Relaxed point defects in Mg2SnO4 (Pnma)

Each is one defect in a periodic cell, named by the atoms that it adds and removes. Nearby atoms may have rearranged, and its site needn't be the most stable one. Unless it was free, the lattice is the bulk crystal's, which may come from another functional.

One interstitial Sn atom (Mg32O64Sn17, charge +3, atomic moments summing to 0.7 μB), loosely relaxed in r2SCAN:
113
Lattice="10.2731 -6.1042 0 -10.2731 -6.1042 0 0 -6.1042 -10.4061" pbc="T T T"
Mg -2.83 -13.74 -10.371
Mg 7.437 -13.735 -10.366
Sn 6.148 -10.694 -10.206
Sn -4.028 -10.691 -10.13
O -0.923 -13.729 -9.51
O -0.925 -7.615 -9.509
O -5.8 -10.688 -9.206
O -0.638 -16.767 -9.138
O -3.355 -15.311 -9.131
O 1.739 -15.289 -9.128
O -8.541 -12.161 -9.125
O -3.361 -12.204 -9.052
O 1.778 -12.182 -9.119
O 6.921 -12.167 -9.117
O 4.474 -10.689 -9.137
O -3.359 -9.173 -9.058
O 1.782 -9.166 -9.129
O -0.691 -10.666 -8.942
O 4.191 -13.676 -8.63
O 4.194 -7.69 -8.633
Sn 1.087 -10.668 -8.051
Mg 8.014 -10.684 -8.108
Sn -9.253 -10.67 -8.048
Mg 2.27 -7.542 -7.952
Mg 2.27 -13.81 -7.943
Mg -5.131 -12.208 -7.825
Mg 5.318 -12.246 -7.785
Mg -5.127 -9.162 -7.832
Mg 5.318 -9.123 -7.79
Mg -2.358 -10.69 -7.722
Sn -1.091 -13.655 -7.596
Sn -1.093 -7.735 -7.599
O -4.255 -10.686 -6.867
O 6.37 -10.685 -6.814
O 0.701 -13.593 -6.672
O 0.704 -7.803 -6.68
O 8.778 -9.278 -6.614
O -1.472 -5.991 -6.628
O -6.992 -9.052 -6.514
O 3.282 -6.209 -6.525
O -1.796 -12.233 -6.429
O -1.797 -9.149 -6.423
O -4.401 -7.762 -6.439
O 5.867 -7.506 -6.425
O 3.891 -11.974 -6.095
O 0.934 -10.691 -6.124
O 3.888 -9.39 -6.092
O 0.968 -4.581 -6.099
Sn -6.1 -7.716 -5.393
Sn 4.161 -7.54 -5.388
Mg 0.394 -15.028 -5.293
Mg -7.401 -10.684 -5.293
Mg 0.394 -6.355 -5.32
Sn -2.163 -4.599 -5.279
Mg -0.083 -12.173 -5.192
Mg -0.086 -9.217 -5.177
Sn 5.32 -10.681 -5.122
Mg -2.871 -7.764 -5.127
Mg 7.41 -7.533 -5.128
Sn -4.015 -10.707 -4.951
Mg 2.607 -10.686 -5.045
O -0.949 -13.83 -4.341
O 6.815 -9.371 -4.32
O -0.954 -7.549 -4.349
O -3.479 -5.922 -4.333
O -5.811 -10.706 -4.072
O 1.631 -12.218 -3.908
O -8.48 -9.192 -3.892
O 1.616 -9.179 -3.891
O 1.79 -6.113 -3.915
O -3.406 -12.222 -3.837
O -0.753 -10.708 -3.809
O -3.412 -9.181 -3.847
O -0.787 -4.596 -3.75
O 4.157 -10.682 -3.555
O 4.222 -7.663 -3.467
O -6.047 -7.61 -3.471
Sn 0.981 -10.709 -2.803
Sn 1.118 -4.609 -2.834
Mg -5.162 -9.149 -2.566
Mg 2.302 -7.681 -2.628
Mg -7.966 -7.615 -2.622
Mg 5.11 -6.116 -2.565
Mg -2.338 -10.662 -2.506
Mg 4.966 -9.177 -2.4
Sn -1.071 -7.62 -2.404
Sn 9.189 -7.581 -2.403
Mg -5.29 -6.083 -2.418
Mg -2.341 -4.55 -2.337
O -4.233 -10.679 -1.711
O -4.207 -4.57 -1.658
O 0.664 -7.573 -1.428
O 0.657 -1.52 -1.431
O -1.73 -9.121 -1.318
O -1.799 -6.147 -1.296
O 3.366 -6.062 -1.308
O 8.531 -6.093 -1.298
O 3.373 -3.062 -1.301
O -1.799 -2.962 -1.302
O 3.309 -9.064 -1.215
O -6.952 -6.172 -1.224
O -4.513 -7.614 -1.118
O 5.745 -7.62 -1.106
O 0.938 -10.67 -0.899
O 0.867 -4.561 -0.923
Sn -6.275 -7.685 -0.157
Sn 3.978 -7.541 -0.152
Mg 0.002 -12.196 -0.021
Mg 0.012 -9.136 -0.032
Mg -0.012 -6.1 -0.016
Mg -7.46 -4.57 -0.029
Mg 2.806 -4.561 -0.032
Mg -0.003 -3.014 -0.035

O in place of one Mg atom (Mg31O65Sn16, charge +2), loosely relaxed in r2SCAN:
112
Lattice="10.2731 -6.1042 0 -10.2731 -6.1042 0 0 -6.1042 -10.4061" pbc="T T T"
Mg -0.027 -15.247 -10.364
Mg -2.81 -13.705 -10.351
Mg 7.467 -13.735 -10.355
Mg 10.235 -12.194 -10.373
Sn -4.069 -10.661 -10.197
Sn 6.203 -10.65 -10.143
O -0.939 -7.649 -9.468
O -0.937 -13.677 -9.441
O -8.536 -12.157 -9.157
O 1.772 -12.118 -9.171
O 4.443 -10.665 -9.207
O -5.793 -10.626 -9.212
O 1.797 -9.121 -9.193
O 1.743 -15.266 -9.092
O -3.389 -15.25 -9.066
O 6.847 -12.197 -9.095
O -3.346 -12.139 -9.086
O -3.323 -9.193 -9.072
O -0.696 -16.77 -8.966
O -0.606 -10.628 -9.023
O -6.049 -13.696 -8.708
O 4.167 -13.8 -8.639
Sn 1.154 -10.599 -8.071
Mg 2.176 -13.627 -7.957
Sn -9.194 -10.686 -8.011
Mg -2.281 -10.694 -7.991
Mg 2.272 -7.596 -7.923
Mg -5.088 -12.172 -7.777
Mg 5.109 -12.198 -7.838
Mg -4.971 -9.146 -7.789
Mg 5.123 -9.119 -7.753
Mg 7.949 -10.703 -7.717
Sn -1.178 -7.685 -7.56
Sn -1.214 -13.726 -7.54
O 6.019 -10.692 -6.868
O -4.161 -10.675 -6.819
O 0.583 -13.71 -6.663
O 0.605 -7.706 -6.674
O 3.342 -6.118 -6.682
O 3.287 -12.287 -6.541
O -1.779 -12.09 -6.452
O 3.336 -9.072 -6.483
O -1.86 -6.213 -6.459
O -1.787 -9.278 -6.432
O 8.381 -9.092 -6.435
O -4.481 -7.617 -6.383
O 5.758 -7.611 -6.355
O -6.838 -9.279 -6.316
O 0.939 -10.688 -6.151
O 0.718 -4.581 -6.147
Sn -6.176 -7.514 -5.373
Sn 3.974 -7.514 -5.428
O -6.975 -10.347 -5.312
Mg 0.096 -12.276 -5.235
Sn -2.978 -10.697 -5.239
Mg 2.799 -10.634 -5.243
Mg 10.198 -9.187 -5.187
Mg 0.095 -9.122 -5.212
Mg 0.003 -6.134 -5.204
Mg 7.335 -7.722 -5.06
Mg -2.852 -7.57 -5.068
Sn 6.221 -10.7 -4.952
O -5.924 -10.42 -4.583
O -0.993 -13.716 -4.309
O -0.947 -7.671 -4.29
O 4.436 -10.78 -4.048
O 1.718 -12.199 -3.916
O -3.429 -12.144 -3.936
O -0.781 -10.71 -3.867
O -3.362 -9.24 -3.924
O 1.722 -9.226 -3.899
O -8.677 -9.032 -3.853
O 1.664 -6.284 -3.873
O 6.839 -9.207 -3.828
O -3.43 -6.11 -3.85
O -0.683 -4.612 -3.778
O -6.062 -7.699 -3.478
O 4.229 -7.618 -3.518
Sn 1.157 -4.629 -2.958
Sn 0.996 -10.716 -2.841
Mg 5.078 -9.212 -2.596
Mg 2.314 -7.693 -2.599
Mg -7.975 -7.613 -2.607
Mg -5.16 -6.113 -2.557
Mg -4.929 -9.064 -2.549
Mg 5.332 -6.286 -2.491
Mg -2.288 -4.584 -2.507
Mg -2.335 -10.676 -2.434
Sn 9.2 -7.655 -2.379
Sn -1.05 -7.609 -2.36
O -4.218 -4.6 -1.696
O 6.044 -4.606 -1.678
O 0.673 -7.661 -1.359
O 3.444 -3.073 -1.357
O 0.662 -1.48 -1.398
O 3.364 -9.176 -1.32
O -1.767 -9.113 -1.277
O -6.896 -6.164 -1.31
O 3.458 -6.185 -1.293
O 8.49 -6.152 -1.291
O -1.749 -6.127 -1.264
O -1.742 -3.038 -1.274
O 5.804 -7.745 -1.113
O -4.461 -7.621 -1.148
O 0.964 -4.577 -1.018
O 0.868 -10.677 -0.924
Sn -6.25 -7.682 -0.216
Sn 4.021 -7.709 -0.174
Mg -7.477 -4.62 -0.061
Mg 2.841 -4.614 -0.132
Mg 0.044 -3.044 -0.055
Mg 0.026 -6.071 -0.025

O in place of one Mg atom (Mg31O65Sn16, charge +1, atomic moments summing to 0.9 μB), loosely relaxed in r2SCAN:
112
Lattice="10.2731 -6.1042 0 -10.2731 -6.1042 0 0 -6.1042 -10.4061" pbc="T T T"
Mg -2.806 -13.718 -10.36
Mg 7.476 -13.74 -10.378
Mg 10.247 -12.192 -10.358
Mg -0.013 -15.259 -10.329
Sn -4.081 -10.667 -10.199
Sn 6.208 -10.664 -10.154
O -0.942 -7.653 -9.466
O -0.934 -13.681 -9.434
O -8.524 -12.168 -9.174
O 1.767 -12.119 -9.163
O 4.448 -10.689 -9.222
O -5.804 -10.627 -9.216
O 1.801 -9.132 -9.2
O -3.37 -15.272 -9.079
O 1.758 -15.28 -9.055
O -3.352 -12.153 -9.11
O 6.857 -12.209 -9.108
O -3.337 -9.188 -9.092
O -0.61 -10.626 -9.008
O -0.654 -16.787 -8.936
O -6.018 -13.74 -8.755
O 4.168 -13.801 -8.643
Sn 1.156 -10.594 -8.061
Sn -9.136 -10.724 -7.973
Mg -2.306 -10.699 -7.991
Mg 2.178 -13.624 -7.945
Mg 2.309 -7.602 -7.936
Mg -5.149 -12.189 -7.781
Mg 5.117 -12.203 -7.841
Mg -4.995 -9.156 -7.779
Mg 5.124 -9.128 -7.753
Mg 7.97 -10.698 -7.722
Sn -1.181 -7.688 -7.56
Sn -1.211 -13.711 -7.529
O -4.16 -10.689 -6.868
O 6.033 -10.699 -6.881
O 3.283 -6.183 -6.757
O 0.581 -13.684 -6.653
O 0.601 -7.723 -6.682
O 3.291 -12.277 -6.547
O 3.354 -9.114 -6.491
O -1.86 -6.213 -6.461
O -1.79 -12.078 -6.448
O -1.804 -9.27 -6.429
O 8.372 -9.078 -6.435
O -4.486 -7.608 -6.379
O 5.744 -7.611 -6.353
O -6.793 -9.272 -6.274
O 0.93 -10.685 -6.143
O 0.7 -4.563 -6.129
Sn 3.929 -7.498 -5.466
Sn -6.188 -7.509 -5.372
Sn -3.046 -10.694 -5.26
Mg 0.08 -12.256 -5.216
Mg 2.8 -10.633 -5.249
O -6.936 -10.324 -5.212
Mg 10.191 -9.162 -5.171
Mg 0.081 -9.125 -5.207
Mg -0.001 -6.122 -5.189
Mg 7.313 -7.712 -5.056
Mg -2.851 -7.567 -5.073
Sn 6.218 -10.696 -4.963
O -5.888 -10.413 -4.459
O -1.024 -13.689 -4.308
O -0.95 -7.671 -4.286
O 4.436 -10.776 -4.049
O 1.719 -12.174 -3.903
O -3.439 -12.133 -3.939
O -3.355 -9.238 -3.931
O 1.722 -9.203 -3.895
O -3.429 -6.103 -3.859
O -0.759 -10.697 -3.848
O 6.83 -9.208 -3.834
O -8.773 -8.957 -3.804
O 1.631 -6.266 -3.841
O -0.706 -4.619 -3.785
O -6.061 -7.673 -3.477
O 4.218 -7.617 -3.548
Sn 1.141 -4.584 -2.968
Sn 1.009 -10.688 -2.825
Mg 5.07 -9.212 -2.62
Mg -4.958 -9.088 -2.594
Mg 2.319 -7.665 -2.6
Mg -7.982 -7.596 -2.606
Mg -5.145 -6.116 -2.569
Mg -2.33 -10.681 -2.451
Mg 5.31 -6.279 -2.52
Mg -2.286 -4.585 -2.514
Sn -1.027 -7.619 -2.353
Sn 9.25 -7.649 -2.377
O -4.214 -4.596 -1.701
O 6.042 -4.611 -1.69
O 3.444 -3.093 -1.377
O 0.68 -1.448 -1.35
O 3.371 -9.184 -1.323
O -1.75 -9.124 -1.275
O 0.686 -7.674 -1.337
O -6.874 -6.165 -1.31
O 3.454 -6.199 -1.293
O 8.498 -6.157 -1.298
O -1.74 -6.135 -1.268
O -1.721 -3.033 -1.289
O -4.442 -7.645 -1.184
O 5.804 -7.742 -1.135
O 0.957 -4.58 -1.018
O 0.883 -10.671 -0.91
Sn -6.224 -7.704 -0.251
Sn 4.033 -7.719 -0.178
Mg -7.473 -4.636 -0.058
Mg 2.836 -4.624 -0.137
Mg 0.028 -6.07 -0.02
Mg 0.052 -3.041 -0.049

O in place of one Sn atom (Mg32O65Sn15, charge -2), loosely relaxed in r2SCAN:
112
Lattice="10.2731 -6.1042 0 -10.2731 -6.1042 0 0 -6.1042 -10.4061" pbc="T T T"
Mg 0.258 -15.152 -10.336
Mg -2.917 -13.74 -10.31
Mg 7.356 -13.731 -10.311
Mg -10.019 -12.309 -10.335
Mg -7.545 -10.678 -10.302
Sn -3.997 -10.685 -10.173
Sn 6.28 -10.686 -10.145
O 2.104 -14.917 -9.582
O -8.169 -12.547 -9.584
O -0.888 -13.751 -9.477
O -0.887 -7.61 -9.477
O -5.77 -10.685 -9.264
O 4.508 -10.685 -9.23
O 1.77 -12.169 -9.136
O 1.77 -9.191 -9.138
O -3.273 -15.325 -9.033
O -3.323 -12.163 -9.039
O 6.997 -12.15 -9.031
O -0.655 -10.68 -8.97
O -3.324 -9.205 -9.041
O -5.953 -13.763 -8.734
O 4.321 -13.708 -8.732
O -0.355 -16.783 -8.603
Sn 1.121 -10.68 -8.033
Mg 2.329 -13.824 -7.898
Mg 2.328 -7.537 -7.899
Mg -5.109 -12.228 -7.809
Mg 5.153 -12.201 -7.821
O -9.369 -10.695 -7.781
Mg 5.151 -9.167 -7.824
Mg -5.11 -9.14 -7.809
Mg -2.308 -10.684 -7.704
Sn -1.077 -13.72 -7.555
Mg 8.014 -10.684 -7.634
Sn -1.078 -7.652 -7.555
O 6.085 -10.683 -6.864
O -4.229 -10.684 -6.832
O 0.687 -13.716 -6.631
O 3.406 -12.199 -6.553
O 3.406 -9.169 -6.553
O -6.892 -9.112 -6.551
O 0.687 -7.654 -6.631
O 3.381 -6.151 -6.553
O -1.743 -12.221 -6.452
O -1.744 -9.148 -6.45
O 8.484 -9.084 -6.436
O -1.788 -6.181 -6.437
O -4.453 -7.634 -6.348
O 5.819 -7.629 -6.348
O 0.719 -4.58 -6.322
O 0.913 -10.683 -6.123
Sn 4.032 -7.656 -5.461
Sn -6.24 -7.606 -5.46
Mg -7.478 -10.683 -5.409
Mg -0.021 -15.229 -5.25
Mg 2.825 -10.684 -5.303
Mg -0.021 -6.139 -5.251
Mg 0.038 -12.169 -5.109
Mg 0.038 -9.2 -5.106
Mg -2.825 -7.645 -5.122
Mg 7.449 -7.616 -5.122
Sn -4.098 -10.683 -4.897
Sn 6.243 -10.683 -4.942
O -0.92 -13.72 -4.258
O -0.92 -7.647 -4.257
O 1.819 -12.181 -3.992
O -5.873 -10.682 -4.01
O 4.467 -10.682 -4.049
O -8.538 -9.206 -4.035
O 1.818 -9.189 -3.988
O 1.735 -6.058 -4.035
O 6.898 -9.172 -3.855
O -3.376 -6.09 -3.854
O -3.368 -12.181 -3.832
O -3.369 -9.184 -3.834
O -0.66 -4.581 -3.809
O -0.488 -10.686 -3.595
O -6.051 -7.651 -3.544
O 4.221 -7.608 -3.545
Sn 1.114 -4.581 -2.875
Mg -7.983 -7.65 -2.761
Mg 2.29 -7.613 -2.76
Sn 1.452 -10.688 -2.702
Mg 5.07 -9.16 -2.564
Mg -5.204 -6.097 -2.565
Mg -2.264 -10.679 -2.509
Mg -5.207 -9.099 -2.468
Mg 5.066 -6.159 -2.469
Mg -2.313 -4.574 -2.537
Sn -1.164 -7.667 -2.341
Sn 9.109 -7.583 -2.342
O -4.216 -4.576 -1.683
O 3.242 -9.27 -1.576
O -7.035 -5.985 -1.58
O 5.99 -4.577 -1.648
O 0.634 -7.609 -1.49
O 0.635 -1.539 -1.49
O 3.27 -6.21 -1.312
O -1.785 -6.121 -1.265
O -1.784 -3.027 -1.268
O 3.27 -2.942 -1.311
O -1.903 -9.104 -1.223
O 8.371 -6.15 -1.22
O 5.577 -7.74 -1.045
O -4.695 -7.513 -1.046
O 0.897 -4.576 -0.958
O 0.825 -10.68 -0.852
Sn 3.657 -7.836 -0.166
Sn -6.614 -7.421 -0.168
Mg 2.843 -4.576 -0.074
Mg -0.016 -6.088 -0.004
Mg -0.016 -3.063 -0.007

O in place of one Sn atom (Mg32O65Sn15, charge -4), loosely relaxed in r2SCAN:
112
Lattice="10.2731 -6.1042 0 -10.2731 -6.1042 0 0 -6.1042 -10.4061" pbc="T T T"
Mg 0.083 -12.223 -10.399
Mg 0.082 -9.15 -10.396
Mg -0.069 -15.321 -10.334
Mg 7.335 -13.841 -10.329
Mg -2.935 -13.64 -10.325
Mg 10.206 -12.16 -10.342
Mg -7.689 -10.686 -10.248
Sn -4.091 -10.69 -10.184
Sn 6.816 -10.689 -10.014
O 1.995 -14.937 -9.606
O -8.28 -12.54 -9.606
O -1.347 -16.795 -9.546
O -0.88 -13.707 -9.475
O -0.881 -7.666 -9.478
O -5.857 -10.69 -9.272
O 4.748 -10.687 -9.291
O 1.837 -12.179 -9.118
O 1.838 -9.196 -9.118
O -3.36 -15.06 -9.004
O 6.91 -12.424 -9.004
O -3.364 -12.116 -9.03
O -0.614 -10.687 -8.97
O -3.366 -9.259 -9.034
O 4.253 -13.752 -8.713
O -6.018 -13.723 -8.712
Sn 1.156 -10.688 -8.043
Mg 2.295 -13.883 -7.904
Mg 5.196 -12.188 -7.928
Mg 5.197 -9.182 -7.93
Mg 2.296 -7.494 -7.904
Mg -5.102 -12.244 -7.777
Mg -5.099 -9.125 -7.78
Mg -2.309 -10.685 -7.731
Sn -1.102 -13.76 -7.558
O -10.044 -10.663 -7.569
Mg 8.429 -10.677 -7.559
Sn -1.112 -7.604 -7.563
O 6.189 -10.684 -6.912
O -4.247 -10.684 -6.809
O 0.68 -13.69 -6.635
O 3.459 -12.177 -6.556
O 3.454 -9.186 -6.559
O 0.674 -7.669 -6.642
O -1.741 -12.227 -6.479
O -6.889 -9.102 -6.523
O -1.745 -9.138 -6.481
O 3.383 -6.16 -6.522
O -1.776 -6.19 -6.351
O 8.493 -9.064 -6.345
O -4.434 -7.675 -6.329
O 5.838 -7.592 -6.327
O 0.798 -4.572 -6.157
O 0.944 -10.68 -6.132
Sn 4.054 -7.676 -5.452
Sn -6.217 -7.586 -5.453
Mg -7.52 -10.682 -5.42
Mg 2.863 -10.681 -5.322
Mg 0.026 -15.221 -5.231
Mg 0.026 -6.137 -5.239
Mg 0.063 -12.163 -5.128
Mg 0.063 -9.191 -5.135
Mg -2.807 -7.662 -5.116
Mg 7.466 -7.588 -5.116
Sn 6.314 -10.675 -4.991
Sn -4.14 -10.677 -4.871
O -0.893 -13.704 -4.27
O -0.895 -7.651 -4.273
O 4.522 -10.676 -4.086
O 1.863 -12.176 -4.016
O -8.524 -9.196 -3.995
O 1.864 -9.172 -4.024
O 1.747 -6.053 -3.999
O -5.879 -10.678 -3.94
O -3.354 -6.081 -3.852
O -3.351 -12.161 -3.83
O -3.353 -9.194 -3.827
O 6.92 -9.169 -3.847
O -0.665 -4.569 -3.675
O -0.44 -10.673 -3.636
O -6.012 -7.675 -3.536
O 4.261 -7.58 -3.535
Mg -7.954 -7.655 -2.76
Mg 2.319 -7.593 -2.764
Sn 1.148 -4.573 -2.828
Sn 1.51 -10.671 -2.717
Mg 5.062 -9.169 -2.589
Mg -5.211 -6.088 -2.591
Mg -2.227 -10.685 -2.535
Mg -2.339 -4.583 -2.495
Sn 9.135 -7.702 -2.362
Sn -1.134 -7.572 -2.362
Mg 5.148 -6.159 -2.351
Mg -5.125 -9.099 -2.35
O -4.244 -4.577 -1.697
O 3.2 -9.279 -1.616
O -7.067 -5.981 -1.61
O 0.657 -7.523 -1.526
O 6.141 -4.578 -1.503
O 0.654 -1.639 -1.524
O -1.865 -9.035 -1.296
O 3.313 -6.229 -1.288
O 8.404 -6.235 -1.301
O 3.315 -2.925 -1.286
O -1.809 -6.102 -1.226
O -1.81 -3.065 -1.224
O 5.552 -7.853 -1.038
O -4.717 -7.407 -1.037
O 0.801 -10.685 -0.908
O 0.98 -4.581 -0.909
Sn 3.614 -7.879 -0.156
Sn -6.654 -7.382 -0.154
Mg 3.037 -4.578 -0.034

O in place of one Sn atom (Mg32O65Sn15, charge -1, atomic moments summing to 0.9 μB), loosely relaxed in r2SCAN:
112
Lattice="10.2731 -6.1042 0 -10.2731 -6.1042 0 0 -6.1042 -10.4061" pbc="T T T"
Mg -2.92 -13.754 -10.302
Mg 7.354 -13.718 -10.303
Mg -7.522 -10.675 -10.335
Sn -3.989 -10.686 -10.178
Sn 6.268 -10.688 -10.135
O 2.097 -14.931 -9.568
O -8.174 -12.528 -9.567
O -0.867 -13.778 -9.486
O -0.868 -7.582 -9.483
O -5.763 -10.687 -9.268
O 4.501 -10.686 -9.218
O 1.758 -12.169 -9.14
O 1.759 -9.189 -9.141
O -3.263 -15.34 -9.015
O -3.315 -12.165 -9.036
O 7.008 -12.137 -9.01
O -0.659 -10.677 -8.97
O -3.316 -9.204 -9.04
O -5.959 -13.766 -8.727
O 4.315 -13.706 -8.724
O -0.276 -16.79 -8.438
Sn 1.124 -10.679 -8.036
Mg 2.344 -13.788 -7.9
Mg 2.343 -7.573 -7.9
Mg -5.11 -12.225 -7.81
Mg 5.137 -12.201 -7.809
Mg 5.135 -9.169 -7.813
Mg -5.111 -9.145 -7.811
O -9.379 -10.684 -7.749
Mg -2.316 -10.686 -7.704
Sn -1.079 -13.708 -7.563
Mg 7.908 -10.686 -7.594
Sn -1.081 -7.667 -7.561
O -4.224 -10.684 -6.824
O 6.047 -10.683 -6.83
O 0.686 -13.759 -6.641
O 0.686 -7.617 -6.64
O -1.743 -12.221 -6.454
O 3.389 -12.213 -6.548
O -1.745 -9.152 -6.451
O 3.388 -9.156 -6.547
O -6.885 -9.124 -6.546
O 8.514 -9.107 -6.457
O -1.758 -6.162 -6.457
O 3.388 -6.141 -6.548
O -4.452 -7.625 -6.351
O 5.821 -7.639 -6.352
O 0.776 -4.582 -6.381
O 0.91 -10.685 -6.124
Sn -6.237 -7.613 -5.457
Sn 4.037 -7.65 -5.458
Mg -7.393 -10.685 -5.353
Mg 2.82 -10.686 -5.301
Mg -0.042 -15.209 -5.218
Mg -0.04 -6.166 -5.221
Mg 0.027 -12.169 -5.114
Mg 0.026 -9.208 -5.107
Mg -2.834 -7.652 -5.124
Mg 7.439 -7.612 -5.125
Sn -4.072 -10.684 -4.886
Sn 6.216 -10.685 -4.908
O -0.935 -13.717 -4.266
O -0.935 -7.656 -4.267
O -8.538 -9.222 -4.06
O 1.738 -6.05 -4.065
O 1.802 -12.187 -3.988
O -5.847 -10.682 -3.992
O 4.447 -10.683 -4.03
O 1.801 -9.192 -3.98
O 6.909 -9.171 -3.852
O -3.357 -12.188 -3.827
O -3.358 -9.179 -3.829
O -3.364 -6.093 -3.849
O -0.657 -4.585 -3.839
O -0.51 -10.693 -3.611
O -6.055 -7.656 -3.544
O 4.218 -7.604 -3.545
Sn 1.112 -4.587 -2.887
Mg -7.976 -7.657 -2.766
Mg 2.298 -7.614 -2.766
Sn 1.397 -10.693 -2.725
Mg 5.065 -9.15 -2.551
Mg -5.211 -6.103 -2.554
Mg -2.262 -10.676 -2.493
Mg -5.204 -9.102 -2.464
Mg 5.068 -6.152 -2.467
Mg -2.327 -4.571 -2.537
Sn -1.203 -7.639 -2.356
Sn 9.071 -7.6 -2.354
O -4.227 -4.574 -1.682
O 3.244 -9.248 -1.554
O -7.038 -6.002 -1.562
O 6.004 -4.574 -1.64
O 0.622 -7.565 -1.538
O 0.622 -1.573 -1.535
O 3.264 -6.202 -1.314
O -1.794 -6.103 -1.256
O -1.794 -3.036 -1.261
O 3.265 -2.945 -1.312
O -1.874 -9.092 -1.228
O 8.4 -6.151 -1.22
O 5.588 -7.721 -1.045
O -4.687 -7.521 -1.045
O 0.892 -4.574 -0.97
O 0.828 -10.677 -0.849
Sn 3.669 -7.822 -0.163
Sn -6.607 -7.428 -0.166
Mg 0.318 -8.956 -0.068
Mg -9.959 -6.291 -0.059
Mg 2.836 -4.574 -0.073
Mg -0.035 -6.068 -0.007
Mg -0.034 -3.077 -0.011

O in place of one Sn atom (Mg32O65Sn15, charge -3, atomic moments summing to 0.8 μB), loosely relaxed in r2SCAN:
112
Lattice="10.2731 -6.1042 0 -10.2731 -6.1042 0 0 -6.1042 -10.4061" pbc="T T T"
Mg 10.218 -12.176 -10.359
Mg 0.068 -9.156 -10.404
Mg -0.057 -15.315 -10.347
Mg 7.316 -13.839 -10.319
Mg -2.952 -13.662 -10.314
Mg -7.672 -10.695 -10.264
Sn -4.085 -10.703 -10.19
Sn 6.819 -10.7 -10.063
O 1.992 -14.964 -9.574
O -8.282 -12.527 -9.578
O -0.889 -13.708 -9.482
O -0.89 -7.675 -9.488
O -1.26 -16.805 -9.438
O -5.846 -10.695 -9.274
O 4.747 -10.694 -9.309
O 1.826 -12.182 -9.127
O 1.824 -9.199 -9.122
O -3.348 -15.111 -8.995
O 6.919 -12.397 -8.999
O -3.355 -12.126 -9.026
O -0.623 -10.697 -8.968
O -3.363 -9.266 -9.036
O 4.251 -13.756 -8.717
O -6.018 -13.728 -8.716
Sn 1.155 -10.691 -8.046
Mg 5.181 -9.197 -7.951
Mg 2.317 -13.846 -7.901
Mg 5.184 -12.186 -7.947
Mg 2.313 -7.526 -7.901
Mg -5.105 -12.245 -7.781
Mg -5.106 -9.134 -7.789
Mg -2.316 -10.671 -7.733
Sn -1.102 -13.712 -7.565
Mg 8.201 -10.65 -7.595
Sn -1.111 -7.606 -7.572
O -9.809 -10.659 -7.453
O 6.171 -10.686 -6.903
O -4.242 -10.684 -6.806
O 0.682 -13.719 -6.643
O 3.433 -12.189 -6.561
O 3.433 -9.187 -6.566
O 0.674 -7.613 -6.646
O -1.75 -12.209 -6.463
O -6.868 -9.115 -6.507
O -1.753 -9.119 -6.478
O 3.405 -6.157 -6.503
O 8.564 -9.085 -6.397
O -1.702 -6.123 -6.402
O -4.421 -7.654 -6.346
O 5.85 -7.614 -6.343
O 0.907 -4.551 -6.176
O 0.928 -10.674 -6.137
Sn 4.069 -7.697 -5.461
Sn -6.201 -7.579 -5.462
Mg -7.383 -10.688 -5.331
Mg 2.842 -10.685 -5.328
Mg 0.001 -15.19 -5.187
Mg 0.002 -6.139 -5.185
Mg 0.047 -12.139 -5.109
Mg 0.053 -9.186 -5.131
Mg -2.809 -7.658 -5.121
Mg 7.462 -7.595 -5.12
Sn 6.268 -10.677 -4.979
Sn -4.1 -10.68 -4.866
O -0.909 -13.689 -4.264
O -0.91 -7.645 -4.268
O 4.489 -10.676 -4.076
O 1.842 -12.16 -4.005
O -8.518 -9.196 -4.018
O 1.848 -9.165 -4.024
O 1.748 -6.03 -4.011
O -5.842 -10.677 -3.92
O 6.923 -9.174 -3.864
O -3.353 -6.081 -3.868
O -3.335 -12.172 -3.829
O -3.333 -9.187 -3.828
O -0.65 -4.557 -3.737
O -0.457 -10.654 -3.638
O -6.024 -7.672 -3.542
O 4.25 -7.584 -3.541
Mg -7.96 -7.638 -2.76
Mg 2.313 -7.591 -2.762
Sn 1.141 -4.555 -2.833
Sn 1.488 -10.654 -2.718
Mg 5.055 -9.164 -2.575
Mg -5.215 -6.1 -2.574
Mg -2.232 -10.688 -2.545
Mg -2.338 -4.587 -2.518
Mg -5.146 -9.105 -2.357
Sn 9.115 -7.674 -2.351
Sn -1.154 -7.615 -2.352
Mg 5.129 -6.162 -2.356
O -4.242 -4.581 -1.702
O 3.196 -9.276 -1.609
O -7.065 -5.995 -1.597
O 0.642 -7.555 -1.528
O 6.134 -4.583 -1.526
O 0.64 -1.632 -1.531
O -1.873 -9.072 -1.267
O 3.29 -6.237 -1.294
O 8.399 -6.206 -1.277
O 3.293 -2.931 -1.295
O -1.814 -6.112 -1.249
O -1.818 -3.066 -1.242
O 5.543 -7.844 -1.038
O -4.721 -7.429 -1.035
O 0.806 -10.69 -0.904
O 0.956 -4.586 -0.919
Sn 3.6 -7.886 -0.157
Sn -6.669 -7.389 -0.154
Mg 0.068 -6.124 -0.007
Mg 3.031 -4.585 -0.035
